Relaxed structures from a DFT study of H on N's site at the threading edge (a-type) dislocation in GaN (P63mc)

They can include metastable forms and reference structures, such as a clean host or a free molecule. Learned potentials proposed many of the starting structures, and made any amorphous part.

The defect in the perfect supercell (Ga336HN335, charge +1, net moment 1 μB), relaxed in r2SCAN:
672
Lattice="17.5099 -19.2996 0 20.6935 19.2996 0 0 0 10.3674" pbc="T T T"
Ga 22.286 -14.697 0.007
Ga 11.136 -11.943 0.003
Ga 14.301 -11.905 0.012
Ga 17.509 -11.908 0.019
Ga 20.715 -11.906 0.012
Ga 23.881 -11.942 0.003
Ga 12.725 -9.174 0.003
Ga 15.914 -9.169 0.007
Ga 19.104 -9.169 0.007
Ga 22.293 -9.174 0.003
Ga 14.323 -6.422 0
Ga 17.509 -6.42 0.001
Ga 20.696 -6.422 0
Ga 33.426 4.602 0.008
Ga 15.831 -14.574 0.091
Ga 19.185 -14.577 0.089
N 17.509 -17.437 1.878
N 7.958 -6.433 1.947
N 27.06 -6.433 1.948
N 30.243 -6.435 1.945
N 6.365 -3.677 1.945
N 9.548 -3.674 1.948
N 12.732 -3.673 1.949
N 22.286 -3.673 1.949
N 25.47 -3.675 1.948
N 28.653 -3.676 1.946
N 31.836 -3.678 1.944
N 1.589 -0.923 1.934
N 4.772 -0.919 1.942
N 7.955 -0.918 1.947
N 11.139 -0.917 1.948
N 14.324 -0.917 1.948
N 17.509 -0.917 1.948
N 20.694 -0.917 1.948
N 23.878 -0.918 1.948
N 27.062 -0.919 1.947
N 30.246 -0.919 1.946
N 33.429 -0.92 1.942
N 36.613 -0.923 1.933
N 3.184 1.844 1.946
N 9.546 1.839 1.949
N 12.731 1.839 1.948
N 15.916 1.839 1.947
N 19.101 1.838 1.947
N 22.286 1.838 1.947
N 25.471 1.838 1.947
N 28.655 1.838 1.948
N 35.018 1.844 1.946
N 11.137 4.595 1.948
N 14.323 4.594 1.947
N 17.508 4.594 1.946
N 20.694 4.593 1.946
N 23.879 4.593 1.946
N 27.064 4.594 1.948
N 15.916 7.35 1.945
N 19.101 7.349 1.945
N 22.286 7.349 1.945
N 25.471 7.35 1.946
N 12.731 7.351 1.947
N 28.655 7.351 1.95
N 11.14 10.108 1.948
N 14.324 10.107 1.945
N 17.508 10.105 1.944
N 20.693 10.105 1.943
N 23.878 10.105 1.944
N 27.061 10.107 1.947
N 15.917 12.862 1.943
N 19.101 12.861 1.941
N 22.285 12.861 1.942
N 25.469 12.863 1.944
N 17.509 15.619 1.94
N 20.693 15.617 1.938
N 23.876 15.619 1.941
N 15.904 -14.687 2
N 19.113 -14.688 1.999
N 22.279 -14.702 1.958
N 11.145 -11.946 1.956
N 14.326 -11.939 1.965
N 17.509 -11.939 1.971
N 20.692 -11.939 1.964
N 23.873 -11.946 1.956
N 9.551 -9.19 1.951
N 12.732 -9.185 1.955
N 15.916 -9.183 1.96
N 19.102 -9.183 1.96
N 22.286 -9.185 1.956
N 25.467 -9.189 1.951
N 11.14 -6.43 1.95
N 14.324 -6.428 1.953
N 17.509 -6.428 1.954
N 20.694 -6.428 1.953
N 23.878 -6.43 1.951
N 15.916 -3.673 1.95
N 19.101 -3.673 1.95
N 6.363 1.84 1.95
N 31.839 1.839 1.95
N 7.953 4.596 1.951
N 30.249 4.595 1.951
N 33.432 4.597 1.958
N 9.547 7.352 1.95
Ga 14.309 -15.63 2.613
Ga 17.509 -15.617 2.588
Ga 20.709 -15.63 2.612
Ga 12.73 -12.861 2.601
Ga 22.288 -12.86 2.601
Ga 15.914 -12.834 2.629
Ga 19.103 -12.835 2.628
Ga 11.14 -10.105 2.593
Ga 14.321 -10.094 2.601
Ga 17.509 -10.089 2.603
Ga 20.697 -10.093 2.601
Ga 23.879 -10.104 2.593
Ga 27.06 -10.108 2.588
Ga 9.549 -7.351 2.588
Ga 28.651 -7.353 2.586
Ga 12.731 -7.344 2.592
Ga 15.916 -7.34 2.595
Ga 19.102 -7.339 2.595
Ga 22.287 -7.343 2.592
Ga 25.469 -7.349 2.589
Ga 4.777 -4.601 2.582
Ga 7.959 -4.596 2.585
Ga 11.141 -4.591 2.588
Ga 14.324 -4.588 2.59
Ga 17.509 -4.587 2.59
Ga 20.694 -4.588 2.59
Ga 23.878 -4.591 2.588
Ga 27.06 -4.595 2.586
Ga 30.243 -4.598 2.584
Ga 3.187 -1.847 2.579
Ga 6.368 -1.841 2.583
Ga 9.55 -1.837 2.586
Ga 12.733 -1.834 2.587
Ga 15.917 -1.833 2.588
Ga 19.101 -1.833 2.588
Ga 22.285 -1.834 2.587
Ga 25.469 -1.837 2.586
Ga 28.651 -1.839 2.585
Ga 31.833 -1.843 2.583
Ga 35.015 -1.847 2.579
Ga 1.597 0.914 2.556
Ga 4.779 0.913 2.586
Ga 7.96 0.918 2.587
Ga 11.142 0.92 2.587
Ga 14.325 0.921 2.586
Ga 17.509 0.922 2.586
Ga 20.693 0.921 2.586
Ga 23.877 0.92 2.586
Ga 27.06 0.918 2.586
Ga 30.242 0.916 2.587
Ga 33.422 0.912 2.586
Ga 36.605 0.914 2.556
Ga 6.369 3.676 2.593
Ga 9.55 3.676 2.588
Ga 12.732 3.677 2.586
Ga 15.916 3.676 2.585
Ga 19.101 3.676 2.585
Ga 22.285 3.676 2.585
Ga 25.469 3.675 2.586
Ga 28.652 3.675 2.588
Ga 31.832 3.675 2.593
Ga 7.959 6.435 2.592
Ga 11.141 6.433 2.587
Ga 14.324 6.432 2.585
Ga 17.508 6.431 2.584
Ga 20.693 6.431 2.584
Ga 23.877 6.431 2.585
Ga 27.06 6.432 2.587
Ga 30.243 6.434 2.591
Ga 12.733 9.188 2.585
Ga 15.916 9.187 2.583
Ga 19.1 9.186 2.583
Ga 22.285 9.186 2.583
Ga 25.469 9.187 2.585
Ga 28.652 9.19 2.588
Ga 14.324 11.943 2.583
Ga 17.508 11.941 2.582
Ga 20.693 11.94 2.581
Ga 23.877 11.941 2.582
Ga 27.061 11.944 2.585
Ga 15.915 14.698 2.581
Ga 19.1 14.695 2.579
Ga 22.285 14.695 2.579
Ga 20.693 17.449 2.575
N 17.509 -15.636 4.542
N 11.144 -10.11 4.546
N 23.874 -10.109 4.546
N 27.057 -10.11 4.542
N 9.551 -7.353 4.541
N 25.467 -7.352 4.542
N 28.65 -7.353 4.539
N 12.734 -7.35 4.545
N 15.917 -7.348 4.547
N 19.101 -7.348 4.547
N 22.284 -7.349 4.545
N 4.777 -4.6 4.535
N 7.959 -4.596 4.538
N 11.141 -4.593 4.541
N 14.325 -4.592 4.543
N 17.509 -4.591 4.543
N 20.693 -4.592 4.543
N 23.877 -4.593 4.541
N 27.06 -4.595 4.539
N 30.243 -4.597 4.537
N 3.186 -1.846 4.53
N 6.366 -1.84 4.537
N 9.549 -1.837 4.539
N 12.732 -1.836 4.54
N 15.916 -1.835 4.541
N 19.101 -1.835 4.541
N 22.285 -1.836 4.54
N 25.47 -1.837 4.539
N 28.653 -1.839 4.538
N 31.836 -1.84 4.536
N 35.016 -1.846 4.53
N 1.597 0.908 4.507
N 4.773 0.917 4.538
N 7.955 0.919 4.54
N 11.139 0.92 4.54
N 14.323 0.921 4.539
N 17.508 0.921 4.539
N 20.693 0.921 4.539
N 23.878 0.92 4.539
N 27.063 0.919 4.539
N 30.247 0.918 4.54
N 33.429 0.916 4.538
N 36.605 0.908 4.507
N 6.36 3.677 4.547
N 9.545 3.677 4.542
N 12.73 3.677 4.539
N 15.915 3.676 4.538
N 19.101 3.676 4.538
N 22.286 3.676 4.538
N 25.471 3.676 4.539
N 28.657 3.676 4.541
N 31.842 3.676 4.546
N 7.954 6.433 4.545
N 11.138 6.433 4.54
N 14.323 6.432 4.538
N 17.508 6.432 4.537
N 20.693 6.432 4.537
N 23.878 6.431 4.538
N 27.063 6.432 4.54
N 30.248 6.432 4.544
N 12.731 9.188 4.538
N 15.915 9.188 4.536
N 19.1 9.187 4.536
N 22.286 9.187 4.536
N 25.47 9.187 4.538
N 28.654 9.188 4.541
N 14.323 11.944 4.536
N 17.508 11.943 4.534
N 20.693 11.942 4.534
N 23.878 11.943 4.535
N 27.062 11.944 4.538
N 15.915 14.699 4.534
N 19.1 14.698 4.531
N 22.286 14.698 4.532
N 20.693 17.452 4.526
N 14.33 -15.625 4.561
N 20.689 -15.625 4.56
N 12.737 -12.868 4.553
N 15.92 -12.865 4.574
N 19.098 -12.865 4.573
N 22.281 -12.867 4.553
N 14.327 -10.107 4.553
N 17.509 -10.105 4.555
N 20.691 -10.107 4.553
Ga 17.509 -17.497 5.127
Ga 15.92 -14.708 5.186
Ga 19.098 -14.707 5.186
Ga 22.287 -14.703 5.194
Ga 11.139 -11.945 5.186
Ga 14.318 -11.939 5.197
Ga 17.509 -11.932 5.204
Ga 20.699 -11.939 5.196
Ga 23.879 -11.944 5.186
Ga 9.549 -9.189 5.181
Ga 12.73 -9.184 5.186
Ga 15.916 -9.18 5.19
Ga 19.103 -9.179 5.19
Ga 22.288 -9.183 5.186
Ga 25.47 -9.188 5.182
Ga 7.958 -6.434 5.178
Ga 11.14 -6.43 5.181
Ga 14.324 -6.426 5.184
Ga 17.509 -6.425 5.185
Ga 20.695 -6.426 5.184
Ga 23.878 -6.429 5.181
Ga 27.061 -6.433 5.178
Ga 30.243 -6.436 5.176
Ga 6.367 -3.68 5.175
Ga 9.549 -3.675 5.178
Ga 12.733 -3.672 5.18
Ga 15.917 -3.67 5.181
Ga 19.102 -3.67 5.181
Ga 22.286 -3.672 5.18
Ga 25.469 -3.674 5.178
Ga 28.652 -3.677 5.177
Ga 31.834 -3.681 5.174
Ga 1.593 -0.936 5.159
Ga 4.777 -0.926 5.174
Ga 7.959 -0.92 5.177
Ga 11.141 -0.917 5.178
Ga 14.325 -0.916 5.179
Ga 17.509 -0.916 5.179
Ga 20.694 -0.916 5.179
Ga 23.877 -0.917 5.178
Ga 27.06 -0.919 5.178
Ga 30.243 -0.922 5.176
Ga 33.425 -0.927 5.173
Ga 36.608 -0.936 5.158
Ga 3.184 1.829 5.174
Ga 6.368 1.836 5.18
Ga 9.55 1.838 5.179
Ga 12.733 1.839 5.178
Ga 15.917 1.839 5.178
Ga 19.101 1.839 5.177
Ga 22.285 1.839 5.177
Ga 25.469 1.838 5.178
Ga 28.652 1.837 5.179
Ga 31.834 1.835 5.18
Ga 35.017 1.828 5.175
Ga 7.958 4.596 5.183
Ga 11.141 4.595 5.179
Ga 14.324 4.595 5.177
Ga 17.509 4.594 5.176
Ga 20.693 4.594 5.176
Ga 23.877 4.594 5.177
Ga 27.061 4.594 5.179
Ga 30.243 4.595 5.182
Ga 33.424 4.596 5.194
Ga 15.916 7.349 5.176
Ga 19.101 7.348 5.175
Ga 22.285 7.348 5.176
Ga 25.469 7.349 5.177
Ga 9.55 7.353 5.181
Ga 12.733 7.351 5.178
Ga 28.651 7.351 5.18
Ga 11.142 10.109 5.178
Ga 14.324 10.105 5.176
Ga 17.508 10.104 5.174
Ga 20.693 10.103 5.174
Ga 23.877 10.104 5.175
Ga 27.06 10.106 5.177
Ga 15.916 12.859 5.173
Ga 19.1 12.857 5.172
Ga 22.285 12.857 5.172
Ga 25.469 12.86 5.174
Ga 17.507 15.612 5.17
Ga 20.692 15.609 5.168
Ga 23.878 15.612 5.17
N 17.509 -17.545 7.072
N 22.27 -14.707 7.149
N 11.147 -11.949 7.14
N 14.33 -11.949 7.148
N 20.687 -11.949 7.148
N 23.871 -11.948 7.14
N 9.552 -9.191 7.135
N 12.734 -9.189 7.139
N 15.917 -9.186 7.143
N 19.101 -9.185 7.143
N 22.283 -9.189 7.139
N 25.466 -9.19 7.135
N 7.959 -6.434 7.131
N 11.141 -6.432 7.134
N 14.325 -6.429 7.136
N 17.509 -6.429 7.138
N 20.694 -6.429 7.136
N 23.877 -6.431 7.134
N 27.06 -6.433 7.132
N 30.243 -6.435 7.129
N 6.366 -3.678 7.128
N 9.549 -3.675 7.131
N 12.732 -3.674 7.133
N 15.916 -3.673 7.134
N 19.101 -3.673 7.134
N 22.286 -3.674 7.133
N 25.469 -3.675 7.132
N 28.652 -3.677 7.13
N 31.835 -3.679 7.128
N 1.596 -0.944 7.113
N 4.774 -0.921 7.128
N 7.956 -0.918 7.13
N 11.139 -0.917 7.132
N 14.324 -0.917 7.132
N 17.509 -0.917 7.132
N 20.694 -0.918 7.132
N 23.878 -0.918 7.131
N 27.062 -0.919 7.131
N 30.245 -0.92 7.13
N 33.428 -0.922 7.127
N 36.606 -0.944 7.113
N 3.179 1.835 7.13
N 6.362 1.838 7.133
N 9.546 1.839 7.132
N 12.731 1.839 7.131
N 15.916 1.838 7.131
N 19.101 1.838 7.13
N 22.286 1.838 7.13
N 25.471 1.838 7.131
N 28.656 1.838 7.132
N 31.84 1.837 7.133
N 35.023 1.835 7.131
N 7.95 4.595 7.136
N 11.136 4.595 7.132
N 14.322 4.594 7.13
N 17.508 4.594 7.13
N 20.694 4.593 7.129
N 23.879 4.593 7.13
N 27.065 4.593 7.132
N 30.252 4.594 7.136
N 33.442 4.593 7.149
N 15.915 7.349 7.129
N 19.101 7.349 7.128
N 22.286 7.349 7.129
N 25.471 7.349 7.13
N 28.656 7.35 7.133
N 9.546 7.351 7.134
N 12.73 7.35 7.131
N 11.14 10.108 7.131
N 14.323 10.105 7.129
N 17.508 10.104 7.127
N 20.693 10.103 7.127
N 23.878 10.104 7.128
N 27.062 10.106 7.13
N 15.916 12.86 7.126
N 19.1 12.858 7.125
N 22.285 12.858 7.125
N 25.47 12.86 7.127
N 17.507 15.611 7.123
N 20.693 15.61 7.121
N 23.879 15.611 7.123
N 15.943 -14.72 7.168
N 19.076 -14.72 7.167
N 17.509 -11.941 7.154
Ga 17.51 -15.731 7.689
Ga 1.607 0.881 7.743
Ga 36.595 0.881 7.743
Ga 14.335 -15.631 7.779
Ga 20.684 -15.631 7.778
Ga 12.733 -12.864 7.782
Ga 15.922 -12.859 7.781
Ga 19.096 -12.859 7.78
Ga 22.285 -12.863 7.782
Ga 11.141 -10.107 7.776
Ga 14.325 -10.1 7.779
Ga 17.509 -10.093 7.785
Ga 20.694 -10.1 7.779
Ga 23.877 -10.106 7.776
Ga 27.06 -10.109 7.772
Ga 9.55 -7.351 7.772
Ga 25.469 -7.35 7.772
Ga 28.651 -7.353 7.769
Ga 12.732 -7.346 7.774
Ga 15.916 -7.341 7.777
Ga 19.102 -7.341 7.777
Ga 22.286 -7.345 7.775
Ga 4.779 -4.605 7.765
Ga 7.959 -4.597 7.769
Ga 11.141 -4.592 7.771
Ga 14.325 -4.588 7.773
Ga 17.509 -4.587 7.774
Ga 20.694 -4.588 7.773
Ga 23.877 -4.591 7.771
Ga 27.06 -4.595 7.77
Ga 30.242 -4.598 7.767
Ga 3.191 -1.857 7.759
Ga 35.011 -1.857 7.759
Ga 6.369 -1.842 7.767
Ga 9.55 -1.838 7.769
Ga 12.733 -1.835 7.771
Ga 15.917 -1.833 7.771
Ga 19.101 -1.833 7.771
Ga 22.285 -1.834 7.771
Ga 25.469 -1.837 7.77
Ga 28.651 -1.84 7.769
Ga 31.832 -1.843 7.766
Ga 4.778 0.913 7.768
Ga 7.959 0.918 7.77
Ga 11.141 0.92 7.77
Ga 14.325 0.921 7.77
Ga 17.509 0.921 7.77
Ga 20.693 0.921 7.769
Ga 23.877 0.92 7.769
Ga 27.061 0.919 7.77
Ga 30.243 0.916 7.77
Ga 33.424 0.912 7.768
Ga 6.364 3.674 7.774
Ga 9.548 3.676 7.772
Ga 12.732 3.676 7.77
Ga 15.916 3.676 7.769
Ga 19.101 3.676 7.768
Ga 22.285 3.676 7.769
Ga 25.47 3.675 7.769
Ga 28.654 3.675 7.771
Ga 31.838 3.673 7.774
Ga 7.958 6.434 7.775
Ga 11.141 6.433 7.771
Ga 14.324 6.432 7.769
Ga 17.508 6.431 7.768
Ga 20.693 6.43 7.767
Ga 23.877 6.431 7.768
Ga 27.061 6.431 7.77
Ga 30.244 6.433 7.774
Ga 12.732 9.188 7.769
Ga 15.916 9.186 7.767
Ga 19.1 9.185 7.766
Ga 22.285 9.185 7.766
Ga 25.469 9.186 7.768
Ga 28.652 9.189 7.771
Ga 14.323 11.942 7.767
Ga 17.507 11.94 7.765
Ga 20.693 11.939 7.764
Ga 23.878 11.94 7.766
Ga 27.062 11.943 7.768
Ga 15.913 14.694 7.764
Ga 19.099 14.691 7.762
Ga 22.287 14.692 7.762
Ga 20.693 17.441 7.753
N 14.38 -15.612 9.741
N 20.639 -15.612 9.741
N 12.74 -12.863 9.737
N 22.278 -12.863 9.737
N 15.909 -12.814 9.736
N 19.108 -12.816 9.736
N 11.144 -10.108 9.729
N 14.322 -10.088 9.732
N 17.509 -10.089 9.738
N 20.695 -10.089 9.732
N 23.874 -10.108 9.73
N 27.058 -10.11 9.725
N 9.551 -7.352 9.725
N 25.468 -7.351 9.725
N 28.651 -7.353 9.723
N 12.732 -7.343 9.727
N 15.917 -7.341 9.73
N 19.101 -7.341 9.73
N 22.286 -7.344 9.728
N 4.779 -4.602 9.718
N 7.958 -4.595 9.722
N 11.14 -4.591 9.724
N 14.324 -4.589 9.726
N 17.509 -4.588 9.727
N 20.693 -4.589 9.726
N 23.878 -4.591 9.725
N 27.06 -4.595 9.723
N 30.243 -4.596 9.721
N 3.191 -1.852 9.713
N 35.012 -1.852 9.713
N 6.365 -1.837 9.72
N 9.548 -1.836 9.723
N 12.732 -1.834 9.724
N 15.916 -1.834 9.724
N 19.101 -1.834 9.724
N 22.286 -1.835 9.724
N 25.47 -1.836 9.723
N 28.654 -1.838 9.722
N 31.837 -1.838 9.72
N 1.614 0.885 9.699
N 4.767 0.925 9.722
N 7.953 0.921 9.724
N 11.138 0.921 9.723
N 14.323 0.921 9.723
N 17.508 0.921 9.723
N 20.694 0.921 9.723
N 23.879 0.92 9.723
N 27.064 0.92 9.723
N 30.249 0.92 9.723
N 33.435 0.925 9.722
N 36.589 0.886 9.699
N 6.349 3.677 9.729
N 9.541 3.677 9.725
N 12.729 3.677 9.723
N 15.915 3.677 9.722
N 19.101 3.676 9.722
N 22.287 3.676 9.722
N 25.473 3.676 9.723
N 28.661 3.676 9.725
N 31.853 3.676 9.729
N 7.953 6.433 9.728
N 11.138 6.432 9.724
N 14.323 6.432 9.722
N 17.508 6.432 9.721
N 20.693 6.431 9.72
N 23.879 6.431 9.721
N 27.064 6.431 9.723
N 30.248 6.432 9.728
N 12.731 9.188 9.722
N 15.915 9.187 9.72
N 19.1 9.187 9.719
N 22.286 9.187 9.72
N 25.471 9.187 9.721
N 28.655 9.188 9.725
N 14.323 11.943 9.72
N 17.507 11.942 9.718
N 20.693 11.942 9.717
N 23.878 11.942 9.719
N 27.063 11.944 9.721
N 15.913 14.697 9.717
N 19.099 14.696 9.715
N 22.287 14.696 9.715
N 20.693 17.448 9.708
H 17.505 -15.007 10.158
Ga 17.51 -17.567 10.289
Ga 9.547 -9.188 10.365
Ga 25.471 -9.187 10.365
Ga 7.957 -6.434 10.361
Ga 11.138 -6.426 10.365
Ga 23.88 -6.426 10.365
Ga 27.061 -6.432 10.362
Ga 30.243 -6.436 10.36
Ga 6.367 -3.679 10.359
Ga 9.549 -3.674 10.362
Ga 12.732 -3.671 10.364
Ga 15.916 -3.669 10.365
Ga 19.102 -3.669 10.365
Ga 22.287 -3.67 10.364
Ga 25.47 -3.673 10.362
Ga 28.652 -3.677 10.36
Ga 31.834 -3.68 10.358
Ga 1.599 -0.962 10.353
Ga 36.603 -0.961 10.353
Ga 4.776 -0.922 10.357
Ga 7.958 -0.919 10.361
Ga 11.141 -0.917 10.362
Ga 14.325 -0.915 10.362
Ga 17.509 -0.915 10.363
Ga 20.694 -0.915 10.362
Ga 23.878 -0.917 10.362
Ga 27.061 -0.919 10.361
Ga 30.243 -0.921 10.36
Ga 33.426 -0.923 10.356
Ga 3.181 1.835 10.366
Ga 6.366 1.836 10.365
Ga 9.549 1.839 10.363
Ga 12.732 1.84 10.362
Ga 15.916 1.84 10.361
Ga 19.101 1.839 10.361
Ga 22.286 1.839 10.361
Ga 25.47 1.838 10.361
Ga 28.653 1.837 10.362
Ga 31.836 1.835 10.365
Ga 35.021 1.835 10.366
Ga 7.955 4.596 10.366
Ga 11.139 4.595 10.363
Ga 14.324 4.595 10.361
Ga 17.508 4.594 10.36
Ga 20.693 4.594 10.36
Ga 23.878 4.593 10.36
Ga 27.063 4.594 10.362
Ga 30.247 4.595 10.366
Ga 15.916 7.349 10.36
Ga 19.101 7.348 10.359
Ga 22.285 7.348 10.359
Ga 25.469 7.349 10.361
Ga 9.55 7.353 10.364
Ga 12.732 7.351 10.361
Ga 28.651 7.351 10.364
Ga 11.142 10.109 10.362
Ga 14.324 10.105 10.359
Ga 17.508 10.103 10.358
Ga 20.693 10.102 10.358
Ga 23.877 10.103 10.359
Ga 27.06 10.106 10.361
Ga 15.915 12.858 10.358
Ga 19.1 12.855 10.356
Ga 22.285 12.856 10.356
Ga 25.47 12.859 10.359
Ga 17.504 15.607 10.355
Ga 20.692 15.604 10.352
Ga 23.881 15.607 10.356
